Relaxed structures: P-3m1 ThCu2P2(0001) on Fd-3m Ge(111)

1 cell of ThCu2P2(0001) on 1 of Ge(111), with [1-210] along [10-1]; the film is strained by +0.1% and +0.1% in the plane and +0.1% along its normal. The learned potential PET-MAD placed the film on the substrate, for up to three pairs of terminations. DFT then relaxed up to 6 Å on each side of the interface, with the rest of the substrate held and the rest of the film rigid, and the same atoms of each slab alone.

The interface (8 Cu, 14 Ge, 1 H, 8 P and 4 Th atoms), relaxed in r2SCAN+rVV10:
35
Lattice="4.0008 0 0 -2.0004 3.4648 0 0 0 61.44" pbc="T T F"
H 2.011 1.156 6.711
Ge 2.009 1.157 8.252
Ge 0.008 2.312 9.031
Ge 0.007 2.311 11.476
Ge 0.007 0.001 12.299
Ge 0 0 14.748
Ge 2 1.155 15.564
Ge 2 1.155 18.014
Ge 0 2.31 18.831
Ge 0 2.31 21.281
Ge 0 0 22.098
Ge 3.992 0 24.552
Ge 1.993 1.153 25.378
Ge 1.986 1.146 27.834
Ge -0.005 2.296 28.656
Cu -0.01 2.273 31.05
P 1.991 3.426 31.47
Th 1.988 1.117 33.252
P -0.016 2.272 35.019
Cu 1.983 3.426 35.613
Cu 0.001 2.265 37.382
P 2.002 3.42 37.998
Th 2.002 1.11 39.742
P 0.001 2.265 41.486
Cu 2.002 3.42 42.102
Cu 0.001 2.265 43.862
P 2.002 3.42 44.479
Th 2.002 1.11 46.222
P 0.001 2.265 47.966
Cu 2.002 3.42 48.583
Cu 0.001 2.265 50.343
P 2.001 3.419 50.981
Th 2 1.106 52.708
P 0 2.261 54.493
Cu 2.001 3.416 54.712

The strained slab of P-3m1 ThCu2P2(0001) alone (8 Cu, 8 P and 4 Th atoms), relaxed in r2SCAN+rVV10:
20
Lattice="4.0008 0 0 -2.0004 3.4648 0 0 0 38.4" pbc="T T F"
Cu 0 2.27 7.432
P 1.999 3.424 7.705
Th 1.999 1.115 9.491
P 0.01 2.276 11.239
Cu -1.981 3.437 11.839
Cu -0.235 2.126 13.59
P 1.765 3.281 14.207
Th 1.765 0.971 15.95
P -0.235 2.126 17.694
Cu 1.765 3.281 18.311
Cu -0.235 2.126 20.071
P 1.765 3.281 20.687
Th 1.765 0.971 22.431
P -0.235 2.126 24.175
Cu 1.765 3.281 24.791
Cu -0.235 2.126 26.552
P 1.764 3.28 27.19
Th 1.763 0.967 28.916
P -0.237 2.122 30.701
Cu 1.765 3.277 30.92
